Relaxed structures from a DFT study of these cases:
- an O vacancy with added F near the interface of orthorhombic Hf0.5Zr0.5O2(100) on amorphous SiO2
- an O vacancy near the interface of orthorhombic Hf0.5Zr0.5O2(100) on amorphous SiO2

They can include metastable forms and reference structures, such as a clean host or a free molecule. Learned potentials proposed many of the starting structures, and made any amorphous part.

A periodic cell (FHf25O174Si37Zr25, charge +1), relaxed in r2SCAN:
262
Lattice="11.3069 0 0 0.0483 11.343 0 0 0 25.8547" pbc="T T T"
O 11.19 10.287 0.009
O 6.737 1.079 0.127
O 2.872 6.019 0.147
O 4.942 7.664 0.208
O 7.263 8.839 0.247
O 9.312 1.893 0.276
O 0.335 6.778 0.309
O 4.878 4.117 0.398
O 2.451 10.925 0.355
Zr 2.441 1.847 0.928
Zr 9.118 4.126 0.926
Hf 1.095 4.97 0.906
Hf 3.562 9.302 1.029
Zr 11.304 8.617 1.155
Zr 6.839 10.706 1.238
Hf 5.927 2.778 1.335
Zr 4.645 5.853 1.264
Hf 10.485 0.619 1.405
Hf 8.24 7.407 1.391
O 8.808 10.741 1.719
O 4.27 1.589 1.757
O 10.923 3.7 1.816
O 6.59 6.212 1.859
O 1.871 8.441 1.858
O 0.951 1.105 2.445
O 7.701 3.329 2.406
O 2.043 3.422 2.425
O 5.345 10.084 2.392
O 9.934 7.932 2.542
O 8.898 5.62 2.583
O 4.178 7.922 2.642
O 6.508 1.024 2.706
O 3.232 5.59 2.65
O 11.057 10.245 2.654
O 0.716 6.116 2.932
O 5.306 4.014 3.011
O 7.505 8.66 2.974
O 3.026 10.722 3.009
O 9.81 1.622 3.094
Zr 4.617 0.501 3.589
Zr 0.28 2.869 3.597
Zr 7.056 5.133 3.634
Zr 2.433 7.342 3.586
Zr 9.288 9.718 3.681
Hf 7.977 1.814 3.97
Hf 3.441 4.072 3.992
Hf 10.326 6.304 3.99
Hf 5.661 8.579 3.954
Hf 1.269 10.896 3.955
O 3.504 1.986 4.426
O 10.331 4.251 4.519
O 5.813 6.52 4.506
O 1.247 8.8 4.466
O 8.117 11.106 4.502
O 0.515 1.3 5.021
O 7.303 3.553 5.029
O 9.607 8.118 5.043
O 5.075 10.324 5.023
O 2.771 5.813 5.097
O 1.69 3.565 5.22
O 8.464 5.852 5.24
O 3.922 8.088 5.25
O 10.733 10.406 5.248
O 6.2 1.261 5.254
O 0.194 6.551 5.708
O 6.992 8.811 5.666
O 2.44 11.057 5.709
O 9.145 2.029 5.758
O 4.693 4.251 5.751
Zr 2.305 1.792 6.271
Zr 9.092 4.087 6.292
Zr 4.463 6.344 6.272
Zr 0.13 8.675 6.254
Zr 6.878 10.873 6.276
Hf 5.876 2.791 6.535
Hf 8.265 7.515 6.549
Hf 10.376 0.644 6.59
Hf 1.32 5.138 6.636
Hf 3.673 9.708 6.614
O 4.156 1.515 7.047
F 6.488 6.347 7.063
O 1.958 8.576 7.124
O 8.709 10.818 7.142
O 10.923 3.99 7.164
O 0.819 1.15 7.603
O 3.024 5.738 7.628
O 9.962 8.006 7.643
O 7.495 3.553 7.722
O 5.433 10.236 7.666
O 8.799 5.776 7.841
O 4.331 7.954 7.841
O 11.055 10.26 7.825
O 6.583 1.155 7.925
O 1.98 3.394 7.951
O 4.918 3.32 8.349
O 7.558 8.566 8.303
O 9.73 1.811 8.396
O 0.746 6.274 8.357
O 3.075 10.792 8.398
O 5.154 4.746 8.543
Zr 4.754 0.678 8.944
Zr 2.517 7.458 8.875
Zr 9.236 9.777 8.901
Zr 0.146 2.9 8.958
Zr 7.13 5.326 9.041
Hf 10.264 6.479 9.211
Hf 1.222 10.857 9.153
Hf 7.913 1.972 9.348
Hf 5.738 8.758 9.29
Hf 3.298 3.995 9.477
O 1.196 8.786 9.634
O 5.848 6.717 9.707
O 10.293 4.389 9.823
O 8.287 11.332 9.95
O 3.449 1.904 10.027
O 0.603 1.242 10.13
O 9.633 8.206 10.246
O 2.731 5.872 10.282
O 5.17 10.517 10.252
O 7.313 3.783 10.415
O 10.717 10.423 10.372
O 8.492 6.035 10.477
O 3.931 8.225 10.516
O 6.192 1.521 10.621
O 1.586 3.584 10.67
O 7.064 9.014 10.937
O 11.327 6.588 11.046
O 4.636 4.282 11.095
O 9.155 2.25 11.158
O 2.212 10.819 11.165
Zr 4.482 6.431 11.442
Zr 0.175 8.723 11.465
Zr 2.16 1.519 11.579
Zr 9.081 4.312 11.559
Hf 10.012 0.457 11.682
Zr 6.756 11.014 11.68
Hf 1.258 5.337 11.906
Hf 8.268 7.629 11.878
Hf 5.911 3.083 12.161
O 6.409 6.405 12.169
O 1.874 8.217 12.279
Hf 3.385 9.518 12.33
O 0.259 1.528 12.646
O 10.896 4.044 12.551
O 8.485 11.137 12.59
O 3.061 5.832 12.871
O 9.927 8.233 12.899
O 3.487 0.98 12.993
O 8.798 5.86 13.039
O 11.009 10.376 12.961
O 6.099 1.291 13.145
O 5.204 10.405 13.098
O 4.638 7.786 13.165
O 1.919 3.297 13.303
O 7.474 3.854 13.252
Si 0.303 2.917 13.455
O 7.299 8.334 13.546
O 4.558 3.424 13.626
Si 6.121 7.275 13.581
Si 4.82 0.51 13.809
O 0.845 5.893 13.82
Si 10.377 9.324 14.044
Si 7.827 5.199 14.185
O 2.735 9.877 14.178
Si 3.182 3.517 14.43
Si 2.332 6.146 14.366
O 6.493 6.067 14.636
O 0.351 8.738 14.819
O 11.055 2.725 14.905
O 9.238 9.628 15.146
O 2.921 4.899 15.218
O 2.595 7.471 15.223
Si 1.915 8.948 15.202
O 4.786 0.675 15.43
O 2.872 2.344 15.503
O 8.699 5.001 15.52
O 0.384 0.297 15.968
Si 11.083 1.769 16.213
Si 4.12 1.829 16.395
O 9.548 7.365 16.452
O 9.528 1.568 16.598
O 5.064 3.158 16.552
Si 9.242 8.955 16.642
O 1.825 9.571 16.71
Si 9.436 5.781 16.751
O 10.827 5.007 17.057
Si 0.578 10.508 17.151
O 0.566 2.623 17.332
O 7.511 3.076 17.309
O 7.817 9.152 17.435
O 10.488 9.688 17.399
Si 6.058 3.586 17.76
O 3.698 1.385 17.898
Si 8.707 2.163 17.854
Si 11.097 3.804 18.129
O 8.666 5.586 18.14
O 6.122 5.162 18.155
O 0.837 0.005 18.5
O 8.08 0.927 18.667
O 9.743 3.088 18.703
Si 7.096 8.919 18.902
Si 7.357 5.814 19.023
O 5.588 2.748 19.058
O 5.481 9.07 19.177
O 0.678 4.321 19.345
O 7.325 7.386 19.312
Si 4.281 1.847 19.361
O 1.282 6.904 19.68
O 7.812 9.955 19.916
Si 8.458 0.064 19.975
Si 0.33 10.959 19.968
O 0.566 9.381 20.066
O 10.084 11.263 20.087
O 4.749 0.538 20.156
O 3.313 2.662 20.393
O 7.493 5.06 20.439
Si 1.168 5.44 20.367
O 3.096 8.73 20.398
Si 1.561 8.239 20.561
Si 4.703 8.792 20.597
O 2.635 5.106 20.926
O 1.015 0.451 21.121
O 7.985 0.897 21.25
O 5.09 4.385 21.187
O 5.204 7.435 21.334
Si 3.584 3.918 21.418
Si 4.713 0.152 21.732
Si 6.59 4.617 21.699
O 0.181 5.529 21.654
O 5.075 9.922 21.705
O 1.09 7.944 22.091
O 7.205 3.252 22.278
O 3.283 0.421 22.375
Si 7.249 1.656 22.429
Si 1.712 0.661 22.543
O 5.771 1.027 22.584
O 6.503 5.765 22.844
Si 0.455 6.629 22.815
Si 5.472 7.018 22.878
O 3.403 3.683 23.021
O 1.416 2.14 23.136
O 4.09 6.688 23.64
O 10.402 6.788 23.67
O 6.184 8.216 23.733
O 1.236 10.929 23.652
O 8.131 1.4 23.771
O 1.608 6.205 23.855
Si 2.53 2.857 24.108
Si 2.823 6.95 24.643
O 3.329 1.742 24.951
O 2.651 8.48 25.147
Si 5.889 8.681 25.231
Si 1.148 11.111 25.235
Si 7.942 1.913 25.261
Si 10.19 6.452 25.252
O 1.885 3.59 25.465
O 10.685 4.797 25.496
O 7.446 3.415 25.621
O 5.218 10.111 25.611
O 0.606 1.237 25.767
O 8.644 5.908 25.813
O 9.686 8 25.844

A periodic cell (FHf25O174Si37Zr25, charge +1), relaxed in r2SCAN:
262
Lattice="11.3069 0 0 0.0483 11.343 0 0 0 25.8547" pbc="T T T"
O 11.191 10.286 0.008
O 6.739 1.079 0.126
O 2.874 6.018 0.145
O 4.943 7.663 0.207
O 7.264 8.839 0.246
O 9.314 1.893 0.275
O 0.336 6.778 0.308
O 4.879 4.117 0.397
O 2.453 10.925 0.355
Zr 2.442 1.846 0.928
Zr 9.119 4.125 0.925
Hf 1.097 4.97 0.906
Hf 3.563 9.301 1.028
Zr 11.304 8.616 1.155
Zr 6.839 10.706 1.238
Hf 5.928 2.778 1.334
Zr 4.645 5.852 1.264
Hf 10.486 0.619 1.404
Hf 8.241 7.407 1.39
O 8.809 10.741 1.718
O 4.271 1.589 1.757
O 10.924 3.7 1.815
O 6.591 6.212 1.859
O 1.872 8.441 1.858
O 0.952 1.105 2.444
O 7.702 3.329 2.405
O 2.044 3.422 2.425
O 5.346 10.084 2.391
O 9.934 7.932 2.541
O 3.231 5.59 2.648
O 8.898 5.62 2.582
O 4.179 7.921 2.641
O 6.509 1.024 2.705
O 11.057 10.245 2.654
O 0.716 6.117 2.931
O 5.306 4.015 3.009
O 7.506 8.66 2.974
O 3.027 10.722 3.009
O 9.811 1.622 3.093
Zr 4.617 0.501 3.589
Zr 0.281 2.869 3.597
Zr 7.057 5.133 3.634
Zr 2.433 7.342 3.586
Zr 9.289 9.718 3.681
Hf 7.978 1.814 3.97
Hf 3.442 4.072 3.991
Hf 10.326 6.304 3.99
Hf 5.661 8.579 3.953
Hf 1.27 10.896 3.954
O 3.505 1.986 4.426
O 10.331 4.251 4.518
O 5.814 6.52 4.505
O 1.248 8.8 4.466
O 8.117 11.106 4.502
O 0.515 1.301 5.021
O 7.303 3.553 5.028
O 9.608 8.119 5.042
O 5.076 10.324 5.022
O 2.772 5.813 5.096
O 1.69 3.565 5.219
O 8.465 5.852 5.239
O 3.923 8.088 5.249
O 10.733 10.406 5.247
O 6.201 1.262 5.253
O 0.195 6.551 5.707
O 6.992 8.811 5.666
O 2.441 11.058 5.708
O 9.146 2.029 5.757
O 4.693 4.251 5.75
Zr 2.305 1.792 6.271
Zr 9.092 4.087 6.292
Zr 4.463 6.344 6.272
Zr 0.131 8.676 6.254
Zr 6.879 10.874 6.276
Hf 5.877 2.791 6.534
Hf 8.266 7.515 6.549
Hf 10.376 0.644 6.59
Hf 1.321 5.138 6.636
Hf 3.674 9.708 6.613
O 4.157 1.516 7.046
F 6.489 6.348 7.063
O 1.959 8.577 7.123
O 8.71 10.818 7.141
O 10.924 3.99 7.163
O 0.82 1.151 7.602
O 3.025 5.739 7.627
O 9.963 8.006 7.643
O 7.495 3.554 7.721
O 5.433 10.236 7.665
O 8.799 5.776 7.84
O 4.332 7.954 7.841
O 11.056 10.261 7.825
O 6.584 1.156 7.924
O 1.98 3.394 7.951
O 4.918 3.32 8.348
O 7.558 8.566 8.302
O 9.731 1.811 8.396
O 0.747 6.275 8.356
O 3.076 10.793 8.398
O 5.155 4.747 8.542
Zr 4.754 0.678 8.944
Zr 2.518 7.459 8.875
Zr 9.237 9.778 8.9
Zr 0.147 2.9 8.958
Zr 7.131 5.326 9.041
Hf 10.265 6.479 9.211
Hf 1.223 10.858 9.153
Hf 7.913 1.972 9.348
Hf 5.739 8.758 9.289
Hf 3.298 3.994 9.478
O 1.197 8.786 9.633
O 5.848 6.717 9.706
O 10.294 4.389 9.822
O 8.288 11.332 9.949
O 3.449 1.904 10.026
O 0.604 1.242 10.13
O 9.634 8.206 10.246
O 2.732 5.872 10.281
O 5.171 10.518 10.252
O 7.314 3.783 10.415
O 10.717 10.424 10.371
O 8.492 6.035 10.476
O 3.931 8.226 10.516
O 6.193 1.522 10.621
O 1.587 3.585 10.67
O 7.065 9.014 10.936
O 11.328 6.589 11.045
O 4.637 4.282 11.094
O 9.155 2.25 11.157
O 2.212 10.819 11.165
Zr 4.483 6.431 11.442
Zr 0.175 8.724 11.464
Zr 2.161 1.52 11.579
Zr 9.082 4.312 11.559
Hf 10.012 0.457 11.682
Zr 6.756 11.014 11.679
Hf 1.259 5.338 11.906
Hf 8.269 7.629 11.878
Hf 5.912 3.083 12.161
O 6.409 6.405 12.169
O 1.874 8.217 12.278
Hf 3.385 9.518 12.33
O 10.897 4.045 12.55
O 0.26 1.529 12.646
O 8.486 11.137 12.589
O 3.062 5.833 12.871
O 9.928 8.233 12.899
O 3.488 0.981 12.993
O 8.799 5.861 13.038
O 11.009 10.377 12.961
O 6.101 1.291 13.145
O 5.205 10.405 13.097
O 4.638 7.787 13.164
O 1.92 3.298 13.302
O 7.476 3.854 13.252
Si 0.304 2.918 13.454
O 7.3 8.335 13.546
O 4.559 3.425 13.626
Si 6.122 7.276 13.58
Si 4.821 0.511 13.808
O 0.846 5.893 13.82
Si 10.378 9.324 14.043
Si 7.828 5.199 14.185
O 2.736 9.878 14.178
Si 3.183 3.518 14.43
Si 2.332 6.146 14.366
O 6.494 6.067 14.636
O 0.352 8.738 14.819
O 11.057 2.727 14.904
O 9.238 9.627 15.145
O 2.921 4.899 15.217
O 2.595 7.471 15.222
Si 1.916 8.949 15.203
O 4.788 0.675 15.429
O 2.873 2.344 15.502
O 8.7 5.001 15.52
O 0.383 0.297 15.966
Si 11.083 1.769 16.211
Si 4.121 1.829 16.395
O 9.55 7.365 16.453
O 9.528 1.57 16.594
O 5.064 3.158 16.552
Si 9.243 8.954 16.642
O 1.825 9.573 16.71
Si 9.437 5.781 16.751
O 10.828 5.007 17.058
Si 0.578 10.509 17.15
O 0.567 2.623 17.331
O 7.511 3.075 17.309
O 7.817 9.152 17.435
O 10.488 9.689 17.398
Si 6.058 3.586 17.76
O 3.699 1.385 17.898
Si 8.707 2.162 17.852
Si 11.097 3.803 18.128
O 8.667 5.585 18.14
O 6.123 5.161 18.156
O 0.834 0.007 18.499
O 8.083 0.923 18.663
O 9.743 3.086 18.702
Si 7.096 8.918 18.902
Si 7.358 5.814 19.024
O 5.589 2.748 19.058
O 5.48 9.066 19.176
O 0.678 4.317 19.346
O 7.328 7.385 19.313
Si 4.283 1.846 19.36
O 1.279 6.901 19.679
O 7.809 9.956 19.917
Si 8.459 0.063 19.974
Si 0.33 10.957 19.968
O 0.57 9.38 20.062
O 10.083 11.257 20.09
O 4.752 0.537 20.156
O 3.314 2.661 20.392
O 7.494 5.059 20.439
Si 1.167 5.437 20.367
O 3.097 8.722 20.396
Si 1.56 8.236 20.559
Si 4.703 8.788 20.596
O 2.634 5.104 20.926
O 1.015 0.449 21.121
O 7.986 0.901 21.246
O 5.09 4.387 21.185
O 5.207 7.432 21.334
Si 3.584 3.917 21.417
Si 4.714 0.149 21.731
Si 6.589 4.616 21.699
O 0.181 5.526 21.655
O 5.073 9.919 21.703
O 1.087 7.943 22.089
O 7.201 3.25 22.28
O 3.284 0.422 22.374
Si 7.25 1.654 22.429
Si 1.713 0.66 22.542
O 5.774 1.021 22.585
O 6.503 5.763 22.845
Si 0.455 6.628 22.815
Si 5.473 7.016 22.878
O 3.405 3.681 23.02
O 1.416 2.139 23.136
O 4.09 6.688 23.639
O 10.402 6.787 23.67
O 6.186 8.215 23.733
O 1.239 10.928 23.652
O 8.133 1.399 23.77
O 1.608 6.205 23.855
Si 2.531 2.856 24.108
Si 2.824 6.95 24.642
O 3.329 1.74 24.95
O 2.652 8.48 25.146
Si 5.89 8.681 25.23
Si 1.15 11.11 25.235
Si 7.944 1.913 25.26
Si 10.191 6.451 25.252
O 1.886 3.589 25.465
O 10.686 4.797 25.496
O 7.448 3.415 25.62
O 5.218 10.11 25.61
O 0.607 1.236 25.766
O 8.645 5.908 25.812
O 9.687 8 25.844

A periodic cell (FHf25O174Si37Zr25, charge +1), relaxed in r2SCAN:
262
Lattice="11.3069 0 0 0.0483 11.343 0 0 0 25.8547" pbc="T T T"
O 11.195 10.285 0.017
O 6.747 1.066 0.147
O 2.882 6.011 0.153
O 4.949 7.66 0.218
O 9.32 1.873 0.272
O 0.347 6.774 0.305
O 7.271 8.837 0.262
O 4.88 4.098 0.397
O 2.457 10.92 0.367
Zr 2.453 1.844 0.937
Zr 9.132 4.112 0.92
Hf 1.102 4.965 0.911
Hf 3.567 9.297 1.043
Zr 11.319 8.612 1.155
Hf 5.933 2.767 1.345
Zr 4.665 5.837 1.26
Zr 6.852 10.699 1.265
Hf 10.491 0.612 1.424
Hf 8.255 7.395 1.387
O 8.819 10.73 1.739
O 4.276 1.58 1.779
O 10.938 3.677 1.811
O 6.614 6.182 1.833
O 1.883 8.434 1.873
O 7.717 3.313 2.41
O 2.06 3.418 2.431
O 5.368 10.091 2.432
O 0.969 1.09 2.461
O 9.951 7.922 2.533
O 8.921 5.602 2.566
O 6.511 1.027 2.734
O 3.269 5.595 2.666
O 4.199 7.936 2.658
O 11.073 10.235 2.668
O 0.747 6.104 2.916
O 5.32 4.006 3.005
O 7.521 8.641 2.991
O 3.045 10.717 3.037
O 9.815 1.609 3.105
Zr 4.632 0.508 3.622
Zr 0.299 2.85 3.599
Zr 7.076 5.101 3.618
Zr 2.465 7.333 3.599
Zr 9.299 9.701 3.698
Hf 7.973 1.813 3.999
Hf 3.454 4.078 4.006
Hf 10.355 6.285 3.968
Hf 5.681 8.595 3.971
Hf 1.287 10.889 3.973
O 3.522 1.983 4.466
O 10.363 4.226 4.5
O 5.873 6.539 4.47
O 1.27 8.796 4.48
O 8.102 11.089 4.52
O 0.532 1.285 5.045
O 7.325 3.553 5.046
O 9.603 8.071 5.016
O 2.783 5.821 5.113
O 5.106 10.344 5.075
O 1.711 3.556 5.226
O 8.512 5.798 5.192
O 6.204 1.304 5.328
O 3.974 8.094 5.261
O 10.734 10.382 5.252
O 9.182 1.997 5.747
O 4.703 4.259 5.713
O 0.212 6.526 5.694
O 6.991 8.804 5.744
O 2.496 11.076 5.731
Zr 0.127 8.625 6.229
Zr 2.344 1.802 6.294
Zr 9.163 4.051 6.289
Zr 4.59 6.36 6.278
Zr 6.897 10.912 6.298
Hf 8.172 7.347 6.474
Hf 10.409 0.635 6.6
Hf 5.873 2.892 6.642
Hf 1.403 5.143 6.637
Hf 3.697 9.692 6.632
O 11 4.014 7.145
O 6.453 6.243 7.091
O 1.965 8.55 7.104
O 4.18 1.718 7.21
O 8.725 10.757 7.157
O 0.853 1.152 7.622
O 9.865 7.989 7.613
O 7.622 3.505 7.7
O 3.168 5.663 7.693
O 8.805 5.714 7.823
O 5.489 10.229 7.758
O 11.142 10.233 7.788
O 2.031 3.4 7.935
O 4.293 7.99 7.868
O 6.599 1.195 7.978
O 9.779 1.915 8.339
O 0.755 6.285 8.322
O 5.26 3.954 8.431
F 7.484 8.389 8.38
O 3.118 10.807 8.393
Zr 9.392 9.683 8.838
Zr 0.204 2.916 8.943
Zr 6.933 5.282 8.908
Zr 2.499 7.428 8.869
Zr 4.827 0.66 9.002
Hf 10.222 6.418 9.182
Hf 1.275 10.842 9.165
Hf 7.937 2.129 9.304
Hf 3.446 4.047 9.358
Hf 5.555 8.753 9.405
O 1.208 8.768 9.634
O 8.708 0.239 9.711
O 5.662 6.622 9.682
O 10.317 4.394 9.812
O 7.772 10.524 9.908
O 3.565 1.965 10.005
O 0.585 1.223 10.136
O 9.572 8.154 10.226
O 2.732 5.826 10.261
O 7.279 3.775 10.439
O 8.407 6 10.4
O 10.767 10.349 10.365
O 5 10.502 10.421
O 3.853 8.213 10.527
O 6.31 1.42 10.62
O 1.617 3.548 10.63
O 11.318 6.567 11.021
O 6.787 8.788 11.035
O 9.2 2.288 11.135
O 4.659 4.293 11.075
O 2.225 10.863 11.137
Zr 2.194 1.578 11.533
Zr 9.062 4.32 11.521
Zr 4.461 6.404 11.469
Zr 0.155 8.671 11.471
Hf 10.104 0.486 11.622
Zr 6.661 10.901 11.803
Hf 1.25 5.285 11.861
Hf 8.222 7.561 11.853
Hf 5.933 3.06 12.135
O 6.377 6.334 12.201
O 1.861 8.264 12.29
Hf 3.367 9.569 12.332
O 8.488 11.156 12.399
O 10.891 4.03 12.52
O 0.314 1.529 12.644
O 3.013 5.838 12.847
O 9.875 8.241 12.871
O 10.963 10.39 12.949
O 3.465 0.972 12.986
O 8.78 5.847 13.018
O 6.058 1.265 13.148
O 4.623 7.774 13.174
O 5.161 10.38 13.246
O 1.924 3.327 13.275
O 7.467 3.83 13.258
Si 0.311 2.926 13.438
O 7.287 8.307 13.546
O 4.556 3.431 13.597
Si 6.103 7.251 13.593
O 0.804 5.891 13.778
Si 4.771 0.529 13.858
Si 10.323 9.333 14.017
Si 7.817 5.181 14.18
O 2.675 9.913 14.171
Si 2.279 6.165 14.338
Si 3.184 3.553 14.406
O 6.496 6.053 14.658
O 0.294 8.747 14.798
O 11.059 2.745 14.886
O 9.187 9.647 15.122
O 2.911 4.935 15.188
O 2.537 7.491 15.192
Si 1.857 8.969 15.181
O 4.751 0.723 15.469
O 2.853 2.393 15.489
O 8.715 4.998 15.502
O 0.351 0.322 15.966
Si 11.066 1.801 16.201
Si 4.079 1.887 16.415
O 9.519 7.384 16.43
O 9.506 1.626 16.577
O 5.031 3.208 16.572
Si 9.203 8.972 16.62
Si 9.424 5.799 16.738
O 1.769 9.58 16.695
O 10.822 5.045 17.063
Si 0.535 10.528 17.144
O 0.554 2.651 17.32
O 7.486 3.104 17.323
O 7.779 9.16 17.418
O 10.439 9.716 17.382
Si 6.034 3.616 17.779
O 3.644 1.444 17.912
Si 8.697 2.201 17.85
Si 11.095 3.834 18.125
O 8.64 5.604 18.119
O 6.099 5.189 18.183
O 0.798 0.019 18.496
O 8.097 0.95 18.659
O 9.736 3.124 18.698
Si 7.081 8.933 18.896
Si 7.351 5.837 19.029
O 5.568 2.762 19.069
O 5.466 9.069 19.175
O 0.691 4.336 19.338
O 7.333 7.408 19.324
Si 4.255 1.87 19.373
O 1.293 6.915 19.681
O 7.792 9.983 19.897
Si 8.451 0.084 19.971
Si 0.318 10.965 19.973
O 4.718 0.543 20.143
O 0.567 9.388 20.057
O 10.072 11.259 20.115
O 3.305 2.677 20.424
O 7.498 5.076 20.442
Si 1.18 5.45 20.366
O 3.095 8.748 20.416
Si 1.56 8.251 20.564
Si 4.702 8.803 20.604
O 2.645 5.123 20.934
O 1.012 0.453 21.125
O 7.969 0.921 21.239
O 5.098 4.395 21.207
O 5.203 7.448 21.345
Si 3.589 3.936 21.44
Si 4.707 0.164 21.722
Si 6.6 4.634 21.708
O 0.19 5.534 21.651
O 5.095 9.94 21.697
O 1.083 7.956 22.092
O 7.221 3.272 22.292
O 3.279 0.407 22.379
Si 7.242 1.674 22.428
Si 1.71 0.66 22.548
O 5.753 1.064 22.563
O 6.516 5.786 22.85
Si 0.462 6.633 22.815
Si 5.478 7.032 22.887
O 3.405 3.697 23.04
O 1.425 2.141 23.141
O 4.1 6.692 23.652
O 10.408 6.781 23.668
O 6.184 8.233 23.744
O 1.235 10.933 23.663
O 8.111 1.39 23.772
O 1.618 6.213 23.853
Si 2.538 2.854 24.118
Si 2.83 6.948 24.653
O 3.337 1.735 24.957
O 2.656 8.477 25.162
Si 5.895 8.683 25.248
Si 1.153 11.111 25.247
Si 7.945 1.899 25.267
Si 10.2 6.447 25.251
O 1.894 3.584 25.474
O 10.698 4.791 25.498
O 7.453 3.402 25.628
O 5.224 10.109 25.642
O 0.615 1.236 25.785
O 8.657 5.9 25.806
O 9.696 7.995 25.843
